Relaxed structures: Pm-3m SrMnO3(100) on Pnma Cd2GeAs4(001)

2 cells of SrMnO3(100) on 1 of Cd2GeAs4(001), with [010] along [100]; the film is strained by −2.1% and −4.6% in the plane and +2.7% along its normal. The learned potential PET-MAD placed the film on the substrate, for up to three pairs of terminations. DFT then relaxed up to 6 Å on each side of the interface, with the rest of the substrate held and the rest of the film rigid, and the same atoms of each slab alone.

The interface (32 As, 16 Cd, 8 Ge, 24 Mn, 72 O and 24 Sr atoms), relaxed in r2SCAN+rVV10:
176
Lattice="7.2303 0 0 0 7.4164 0 0 0 60.48" pbc="T T F"
As 0.278 3.783 6.513
As 0.272 7.347 6.51
Cd 2.626 0.001 7.646
Cd 2.626 3.703 7.656
Ge 6.765 1.857 7.819
As 6.484 5.564 7.857
As 4.38 1.853 8.392
As 2.921 5.564 9.562
As 0.808 1.851 9.937
Ge 0.538 5.564 9.969
Cd 4.308 0.211 10.591
Cd 4.314 3.505 10.59
As 6.898 0.083 11.166
As 6.901 3.625 11.164
As 3.29 0.098 13.044
As 3.29 3.61 13.044
Cd 0.666 0.19 13.617
Cd 0.666 3.518 13.617
Ge 4.191 5.562 14.22
As 4.443 1.854 14.291
As 6.555 5.562 14.759
As 0.675 1.854 15.785
Ge 3.039 1.854 16.325
As 2.787 5.562 16.254
Cd 6.564 3.898 16.928
Cd 6.564 7.226 16.928
As 3.94 3.806 17.5
As 3.94 7.318 17.5
As 0.325 3.806 19.41
As 0.325 7.318 19.41
Cd 2.949 3.898 19.982
Cd 2.949 7.226 19.982
Ge 6.654 1.854 20.585
As 6.402 5.562 20.656
As 4.29 1.854 21.125
As 2.94 5.562 22.15
As 0.828 1.854 22.619
Ge 0.576 5.562 22.69
Cd 4.281 0.19 23.293
Cd 4.281 3.518 23.293
As 6.905 0.098 23.865
As 6.905 3.61 23.865
As 3.248 0.046 25.728
As 3.255 3.651 25.727
Cd 0.614 0.013 26.37
Cd 0.623 3.734 26.374
As 4.399 1.843 26.896
Ge 4.17 5.559 26.979
As 6.518 5.596 27.775
As 0.66 1.87 28.269
Ge 2.98 1.85 28.91
As 2.81 5.542 29.08
As 4.256 7.38 29.745
As 4.27 3.714 29.761
Cd 6.631 1.856 30.502
Cd 6.618 5.549 30.478
O 6.542 0.085 31.79
O 6.549 3.616 31.817
O 1.195 1.887 32.144
O 0.948 5.537 32.113
O 4.679 1.857 32.2
Mn 4.648 3.715 32.208
O 4.911 5.559 32.17
Mn 4.655 7.407 32.196
Mn 1.147 7.414 32.262
Mn 1.135 3.707 32.382
O 2.914 7.284 32.422
O 2.889 3.848 32.459
Sr 2.935 1.834 34.206
Sr 6.499 1.837 34.227
O 0.955 3.709 34.157
O 1.022 0.006 34.317
O 4.811 3.714 34.279
Sr 2.938 5.584 34.279
Sr 6.512 5.582 34.287
O 4.808 7.415 34.272
O 2.908 3.535 36.132
Mn 1.102 0.008 36.191
Mn 4.733 0.006 36.188
O 2.918 0.174 36.161
O 0.937 1.87 36.191
O 4.896 1.858 36.192
Mn 4.736 3.707 36.179
O 6.545 3.889 36.226
O 1.279 5.551 36.191
O 4.563 5.563 36.2
Mn 1.11 3.707 36.283
O 6.533 7.244 36.259
O 1.113 0.003 38.155
O 4.728 0.003 38.155
Sr 2.92 1.857 38.155
Sr 6.535 1.857 38.155
O 1.113 3.711 38.155
O 4.728 3.711 38.155
Sr 2.92 5.565 38.155
Sr 6.535 5.565 38.155
Mn 1.113 0.003 40.101
O 2.92 0.003 40.101
Mn 4.728 0.003 40.101
O 6.535 0.003 40.101
O 1.113 1.857 40.101
O 4.728 1.857 40.101
Mn 1.113 3.711 40.101
O 2.92 3.711 40.101
Mn 4.728 3.711 40.101
O 6.535 3.711 40.101
O 1.113 5.565 40.101
O 4.728 5.565 40.101
O 1.113 0.003 42.047
O 4.728 0.003 42.047
Sr 2.92 1.857 42.047
Sr 6.535 1.857 42.047
O 1.113 3.711 42.047
O 4.728 3.711 42.047
Sr 2.92 5.565 42.047
Sr 6.535 5.565 42.047
Mn 1.113 0.003 43.992
O 2.92 0.003 43.992
Mn 4.728 0.003 43.992
O 6.535 0.003 43.992
O 1.113 1.857 43.992
O 4.728 1.857 43.992
Mn 1.113 3.711 43.992
O 2.92 3.711 43.992
Mn 4.728 3.711 43.992
O 6.535 3.711 43.992
O 1.113 5.565 43.992
O 4.728 5.565 43.992
O 1.113 0.003 45.938
O 4.728 0.003 45.938
Sr 2.92 1.857 45.938
Sr 6.535 1.857 45.938
O 1.113 3.711 45.938
O 4.728 3.711 45.938
Sr 2.92 5.565 45.938
Sr 6.535 5.565 45.938
Mn 1.113 0.003 47.885
O 2.92 0.003 47.885
Mn 4.728 0.003 47.885
O 6.535 0.003 47.885
O 1.113 1.857 47.885
O 4.728 1.857 47.885
Mn 1.113 3.711 47.885
O 2.92 3.711 47.885
Mn 4.728 3.711 47.885
O 6.535 3.711 47.885
O 1.113 5.565 47.885
O 4.728 5.565 47.885
O 1.112 0.003 49.832
O 4.728 0.004 49.833
Sr 2.919 1.857 49.822
Sr 6.534 1.857 49.823
O 1.112 3.712 49.833
O 4.728 3.712 49.832
Sr 2.919 5.565 49.823
Sr 6.535 5.565 49.822
Mn 1.112 0.003 51.815
O 2.921 0.009 51.776
Mn 4.728 0.003 51.815
O 1.107 1.856 51.784
O 4.735 1.857 51.785
Mn 1.112 3.711 51.815
O 2.921 3.704 51.776
Mn 4.728 3.711 51.815
O 6.536 3.717 51.776
O 1.119 5.565 51.785
O 4.722 5.565 51.784
O 6.536 7.412 51.776
Sr 2.921 1.858 53.633
Sr 6.537 1.859 53.634
Sr 2.921 5.567 53.634
Sr 6.536 5.566 53.633
O 1.113 0.002 53.73
O 4.728 0.002 53.731
O 1.112 3.71 53.731
O 4.728 3.711 53.73

The strained slab of Pm-3m SrMnO3(100) alone (24 Mn, 72 O and 24 Sr atoms), relaxed in r2SCAN+rVV10:
120
Lattice="7.2303 0 0 0 7.4164 0 0 0 35.84" pbc="T T F"
O 0.288 1.41 7.309
O 4.145 1.409 7.309
O 2.217 3.143 7.267
O 5.831 3.384 7.267
O 0.53 5.117 7.309
O 3.903 5.118 7.309
O 5.832 6.851 7.267
O 2.216 7.092 7.268
Mn 0.409 3.264 7.411
Mn 4.024 3.264 7.411
Mn 0.409 6.972 7.411
Mn 4.024 6.972 7.411
Sr 2.217 1.409 9.14
Sr 5.832 5.117 9.14
Sr 5.832 1.41 9.169
O 0.409 3.263 9.249
O 4.024 3.263 9.249
Sr 2.217 5.118 9.169
O 0.409 6.972 9.249
O 4.025 6.972 9.249
O 0.607 1.409 11.191
O 3.829 1.409 11.191
O 5.833 3.061 11.194
Mn 0.41 3.264 11.208
Mn 4.025 3.264 11.208
O 2.218 3.466 11.194
O 0.213 5.118 11.19
O 4.222 5.117 11.191
O 2.218 6.769 11.193
Mn 0.41 6.972 11.208
Mn 4.025 6.972 11.208
O 5.833 7.174 11.194
Sr 2.218 1.409 13.135
Sr 5.834 1.409 13.135
O 0.411 3.263 13.135
O 4.026 3.263 13.135
Sr 2.218 5.117 13.135
Sr 5.834 5.117 13.135
O 0.411 6.972 13.135
O 4.026 6.972 13.135
O 0.411 1.409 15.081
O 4.026 1.409 15.081
Mn 0.411 3.263 15.081
O 2.218 3.263 15.081
Mn 4.026 3.263 15.081
O 5.834 3.263 15.081
O 0.411 5.117 15.081
O 4.026 5.117 15.081
Mn 0.411 6.972 15.081
O 2.218 6.972 15.081
Mn 4.026 6.972 15.081
O 5.834 6.972 15.081
Sr 2.218 1.409 17.027
Sr 5.834 1.409 17.027
O 0.411 3.263 17.027
O 4.026 3.263 17.027
Sr 2.218 5.117 17.027
Sr 5.834 5.117 17.027
O 0.411 6.972 17.027
O 4.026 6.972 17.027
O 0.411 1.409 18.973
O 4.026 1.409 18.973
Mn 0.411 3.263 18.973
O 2.218 3.263 18.973
Mn 4.026 3.263 18.973
O 5.834 3.263 18.973
O 0.411 5.117 18.973
O 4.026 5.117 18.973
Mn 0.411 6.972 18.973
O 2.218 6.972 18.973
Mn 4.026 6.972 18.973
O 5.834 6.972 18.973
Sr 2.218 1.409 20.919
Sr 5.834 1.409 20.919
O 0.411 3.263 20.919
O 4.026 3.263 20.919
Sr 2.218 5.117 20.919
Sr 5.834 5.117 20.919
O 0.411 6.972 20.919
O 4.026 6.972 20.919
O 0.411 1.409 22.865
O 4.026 1.409 22.865
Mn 0.411 3.263 22.865
O 2.218 3.263 22.865
Mn 4.026 3.263 22.865
O 5.834 3.263 22.865
O 0.411 5.117 22.865
O 4.026 5.117 22.865
Mn 0.411 6.972 22.865
O 2.218 6.972 22.865
Mn 4.026 6.972 22.865
O 5.834 6.972 22.865
Sr 2.218 1.409 24.803
Sr 5.832 1.409 24.803
O 0.411 3.264 24.813
O 4.026 3.264 24.813
Sr 2.217 5.117 24.803
Sr 5.833 5.117 24.803
O 0.411 6.972 24.813
O 4.026 6.972 24.813
O 0.405 1.409 26.765
O 4.033 1.409 26.765
Mn 0.411 3.263 26.795
O 2.219 3.256 26.757
Mn 4.026 3.263 26.796
O 5.834 3.269 26.757
O 0.418 5.117 26.765
O 4.02 5.117 26.765
Mn 0.411 6.972 26.796
O 2.219 6.978 26.757
Mn 4.026 6.972 26.795
O 5.834 6.964 26.757
Sr 2.219 1.41 28.614
Sr 5.835 1.411 28.615
Sr 2.22 5.119 28.615
Sr 5.835 5.119 28.614
O 0.411 3.262 28.711
O 4.026 3.263 28.711
O 0.411 6.971 28.711
O 4.026 6.971 28.711

The interface (32 As, 16 Cd, 8 Ge, 24 Mn, 72 O and 24 Sr atoms), relaxed in r2SCAN+rVV10:
176
Lattice="7.2303 0 0 0 7.4164 0 0 0 61.44" pbc="T T F"
As 0.278 3.783 6.696
As 0.272 7.347 6.692
Cd 2.626 0.001 7.828
Cd 2.626 3.703 7.838
Ge 6.765 1.857 8.001
As 6.484 5.564 8.04
As 4.38 1.853 8.574
As 2.921 5.564 9.744
As 0.808 1.851 10.119
Ge 0.538 5.564 10.151
Cd 4.308 0.211 10.773
Cd 4.314 3.505 10.772
As 6.898 0.083 11.348
As 6.901 3.625 11.346
As 3.29 0.098 13.227
As 3.29 3.61 13.227
Cd 0.666 0.19 13.799
Cd 0.666 3.518 13.799
Ge 4.191 5.562 14.402
As 4.443 1.854 14.474
As 6.555 5.562 14.942
As 0.675 1.854 15.968
As 2.787 5.562 16.436
Ge 3.039 1.854 16.507
Cd 6.564 3.898 17.11
Cd 6.564 7.226 17.11
As 3.94 3.806 17.683
As 3.94 7.318 17.683
As 0.325 3.806 19.592
As 0.325 7.318 19.592
Cd 2.949 3.898 20.164
Cd 2.949 7.226 20.164
Ge 6.654 1.854 20.767
As 6.402 5.562 20.838
As 4.29 1.854 21.307
As 2.94 5.562 22.333
As 0.828 1.854 22.801
Ge 0.576 5.562 22.872
Cd 4.281 0.19 23.475
Cd 4.281 3.518 23.475
As 6.905 0.098 24.048
As 6.905 3.61 24.048
As 3.276 0.092 25.908
As 3.232 3.63 25.919
Cd 0.652 0.204 26.528
Cd 0.626 3.419 26.587
As 4.404 1.878 27.115
Ge 4.208 5.569 27.082
As 6.575 5.547 27.65
As 0.696 1.53 28.874
As 2.853 5.605 29.129
Ge 3.097 1.813 29.179
Cd 6.232 3.475 29.346
Cd 6.705 6.627 30.217
As 3.826 3.779 30.419
As 3.929 7.341 30.438
O 7.215 6.092 32.268
Sr 1.835 0.434 33.099
Sr 1.863 4.186 33.115
Sr 5.444 0.43 33.21
O 0.042 2.295 33.174
O 3.649 2.288 33.203
Sr 5.485 4.165 33.188
O 3.661 5.987 33.233
Mn 0.043 2.295 35.038
Mn 3.646 2.29 35.037
O 0.244 4.185 35.008
O 1.811 6.217 35.003
O 3.85 0.435 35.126
O 7.067 0.413 35.057
O 1.84 2.072 35.102
O 5.464 2.505 35.105
O 3.438 4.147 35.107
O 5.487 5.799 35.053
Mn 3.645 5.997 35.059
Mn 0.041 6.006 35.283
Sr 1.879 0.465 37.09
Sr 5.435 0.476 37.105
O 0.036 2.299 37.086
O 3.651 2.292 37.117
Sr 1.866 4.103 37.103
Sr 5.421 4.118 37.096
O 0.048 5.99 37.071
O 3.642 5.996 37.102
O 0.035 0.437 39.021
O 3.65 0.437 39.021
Mn 0.035 2.291 39.021
O 1.843 2.291 39.021
Mn 3.65 2.291 39.021
O 5.458 2.291 39.021
O 0.035 4.145 39.021
O 3.65 4.145 39.021
Mn 0.035 5.999 39.021
O 1.843 5.999 39.021
Mn 3.65 5.999 39.021
O 5.458 5.999 39.021
Sr 1.843 0.437 40.967
Sr 5.458 0.437 40.967
O 0.035 2.291 40.967
O 3.65 2.291 40.967
Sr 1.843 4.145 40.967
Sr 5.458 4.145 40.967
O 0.035 5.999 40.967
O 3.65 5.999 40.967
O 0.035 0.437 42.913
O 3.65 0.437 42.913
Mn 0.035 2.291 42.913
O 1.843 2.291 42.913
Mn 3.65 2.291 42.913
O 5.458 2.291 42.913
O 0.035 4.145 42.913
O 3.65 4.145 42.913
Mn 0.035 5.999 42.913
O 1.843 5.999 42.913
Mn 3.65 5.999 42.913
O 5.458 5.999 42.913
Sr 1.843 0.437 44.859
Sr 5.458 0.437 44.859
O 0.035 2.291 44.859
O 3.65 2.291 44.859
Sr 1.843 4.145 44.859
Sr 5.458 4.145 44.859
O 0.035 5.999 44.859
O 3.65 5.999 44.859
O 0.035 0.437 46.805
O 3.65 0.437 46.805
Mn 0.035 2.291 46.805
O 1.843 2.291 46.805
Mn 3.65 2.291 46.805
O 5.458 2.291 46.805
O 0.035 4.145 46.805
O 3.65 4.145 46.805
Mn 0.035 5.999 46.805
O 1.843 5.999 46.805
Mn 3.65 5.999 46.805
O 5.458 5.999 46.805
Sr 1.843 0.437 48.751
Sr 5.458 0.437 48.751
O 0.035 2.291 48.751
O 3.65 2.291 48.751
Sr 1.843 4.145 48.751
Sr 5.458 4.145 48.751
O 0.035 5.999 48.751
O 3.65 5.999 48.751
O 0.037 0.436 50.697
O 3.649 0.437 50.697
Mn 0.035 2.291 50.691
O 1.842 2.292 50.703
Mn 3.649 2.291 50.691
O 5.457 2.289 50.703
O 0.034 4.145 50.697
O 3.652 4.144 50.697
Mn 0.034 6 50.691
O 1.842 5.997 50.703
Mn 3.65 5.999 50.691
O 5.458 6.001 50.703
O 0.036 2.291 52.645
O 3.65 2.291 52.646
O 0.035 5.999 52.646
O 3.651 5.999 52.645
Sr 1.843 0.437 52.713
Sr 5.458 0.437 52.709
Sr 1.843 4.145 52.709
Sr 5.458 4.145 52.713
Mn 0.035 2.293 54.533
Mn 3.65 2.292 54.533
Mn 0.034 6.001 54.533
Mn 3.65 6.001 54.533
O 0.019 0.438 54.571
O 3.671 0.437 54.572
O 0.056 4.145 54.572
O 3.634 4.146 54.571
O 1.843 2.268 54.703
O 5.458 2.309 54.703
O 1.843 6.017 54.703
O 5.458 5.976 54.703

The strained slab of Pm-3m SrMnO3(100) alone (24 Mn, 72 O and 24 Sr atoms), relaxed in r2SCAN+rVV10:
120
Lattice="7.2303 0 0 0 7.4164 0 0 0 34.56" pbc="T T F"
O 0.039 2.282 6.518
O 3.654 2.282 6.518
O 0.039 5.99 6.518
O 3.654 5.99 6.518
Sr 1.846 0.428 6.647
Sr 5.461 0.428 6.631
Sr 1.846 4.136 6.631
Sr 5.461 4.136 6.647
Mn 0.039 2.282 8.442
Mn 3.654 2.282 8.442
Mn 0.038 5.99 8.442
Mn 3.654 5.99 8.442
O 3.828 0.428 8.457
O 7.094 0.428 8.457
O 1.846 2.101 8.463
O 5.461 2.462 8.463
O 0.213 4.136 8.457
O 3.479 4.136 8.457
O 5.461 5.809 8.463
O 1.846 6.171 8.463
O 0.038 2.282 10.431
O 3.653 2.282 10.431
O 0.038 5.99 10.431
O 3.653 5.99 10.431
Sr 1.846 0.428 10.463
Sr 5.461 0.428 10.467
Sr 1.846 4.136 10.467
Sr 5.461 4.136 10.463
O 0.038 0.428 12.372
O 3.653 0.428 12.372
Mn 0.038 2.282 12.372
O 1.846 2.282 12.372
Mn 3.653 2.282 12.372
O 5.461 2.282 12.372
O 0.038 4.136 12.372
O 3.653 4.136 12.372
Mn 0.038 5.99 12.372
O 1.846 5.99 12.372
Mn 3.653 5.99 12.372
O 5.461 5.99 12.372
Sr 1.846 0.428 14.318
Sr 5.461 0.428 14.318
O 0.038 2.282 14.318
O 3.653 2.282 14.318
Sr 1.846 4.136 14.318
Sr 5.461 4.136 14.318
O 0.038 5.99 14.318
O 3.653 5.99 14.318
O 0.038 0.428 16.264
O 3.653 0.428 16.264
Mn 0.038 2.282 16.264
O 1.846 2.282 16.264
Mn 3.653 2.282 16.264
O 5.461 2.282 16.264
O 0.038 4.136 16.264
O 3.653 4.136 16.264
Mn 0.038 5.99 16.264
O 1.846 5.99 16.264
Mn 3.653 5.99 16.264
O 5.461 5.99 16.264
Sr 1.846 0.428 18.21
Sr 5.461 0.428 18.21
O 0.038 2.282 18.21
O 3.653 2.282 18.21
Sr 1.846 4.136 18.21
Sr 5.461 4.136 18.21
O 0.038 5.99 18.21
O 3.653 5.99 18.21
O 0.038 0.428 20.156
O 3.653 0.428 20.156
Mn 0.038 2.282 20.156
O 1.846 2.282 20.156
Mn 3.653 2.282 20.156
O 5.461 2.282 20.156
O 0.038 4.136 20.156
O 3.653 4.136 20.156
Mn 0.038 5.99 20.156
O 1.846 5.99 20.156
Mn 3.653 5.99 20.156
O 5.461 5.99 20.156
Sr 1.846 0.428 22.102
Sr 5.461 0.428 22.102
O 0.038 2.282 22.102
O 3.653 2.282 22.102
Sr 1.846 4.136 22.102
Sr 5.461 4.136 22.102
O 0.038 5.99 22.102
O 3.653 5.99 22.102
O 0.04 0.427 24.047
O 3.652 0.427 24.047
Mn 0.038 2.282 24.041
Mn 3.652 2.282 24.042
O 0.037 4.136 24.047
O 3.655 4.135 24.047
Mn 0.037 5.99 24.042
Mn 3.653 5.99 24.041
O 1.845 2.283 24.054
O 5.46 2.279 24.054
O 1.845 5.988 24.054
O 5.461 5.991 24.054
O 0.039 2.282 25.996
O 3.653 2.281 25.996
O 0.038 5.99 25.996
O 3.654 5.99 25.996
Sr 1.846 0.427 26.063
Sr 5.461 0.428 26.059
Sr 1.846 4.136 26.059
Sr 5.461 4.136 26.063
O 0.022 0.428 27.922
O 3.674 0.427 27.922
Mn 0.038 2.283 27.883
Mn 3.652 2.283 27.884
O 0.059 4.136 27.922
O 3.637 4.137 27.922
Mn 0.037 5.991 27.884
Mn 3.653 5.992 27.883
O 1.846 2.259 28.053
O 5.461 2.299 28.053
O 1.846 6.008 28.053
O 5.461 5.967 28.053
